Relaxed crystal structures

LaGdPdTe3 (Cmcm), relaxed in r2SCAN:
{"group": "Cmcm", "cell": {"a": 4.336, "b": 14.4, "c": 11.112}, "sites": [["La", "4c", 0, 0.244, 0.25], ["Gd", "4a", 0, 0, 0], ["Pd", "4c", 0, 0.528, 0.25], ["Te", "4c", 0, 0.9098, 0.25], ["Te", "8f", 0, 0.3514, 0.5627]]}

LaGdPtTe3 (Cmcm), relaxed in r2SCAN:
{"group": "Cmcm", "cell": {"a": 4.301, "b": 14.251, "c": 11.236}, "sites": [["La", "4c", 0, 0.2388, 0.25], ["Gd", "4a", 0, 0, 0], ["Pt", "4c", 0, 0.5347, 0.25], ["Te", "4c", 0, 0.9122, 0.25], ["Te", "8f", 0, 0.3499, 0.5619]]}

LaGdAgSbTe2 (Cmcm), relaxed in r2SCAN:
{"group": "Cmcm", "cell": {"a": 4.461, "b": 14.416, "c": 11.229}, "sites": [["La", "4c", 0, 0.2516, 0.25], ["Gd", "4a", 0, 0, 0], ["Ag", "4c", 0, 0.5176, 0.25], ["Sb", "4c", 0, 0.9073, 0.25], ["Te", "8f", 0, 0.3517, 0.562]]}

LaGdRhTe3 (Cmcm), relaxed in r2SCAN:
{"group": "Cmcm", "cell": {"a": 4.254, "b": 14.438, "c": 11.075}, "sites": [["La", "4c", 0, 0.2485, 0.25], ["Gd", "4a", 0, 0, 0], ["Rh", "4c", 0, 0.5223, 0.25], ["Te", "4c", 0, 0.9174, 0.25], ["Te", "8f", 0, 0.3512, 0.569]]}
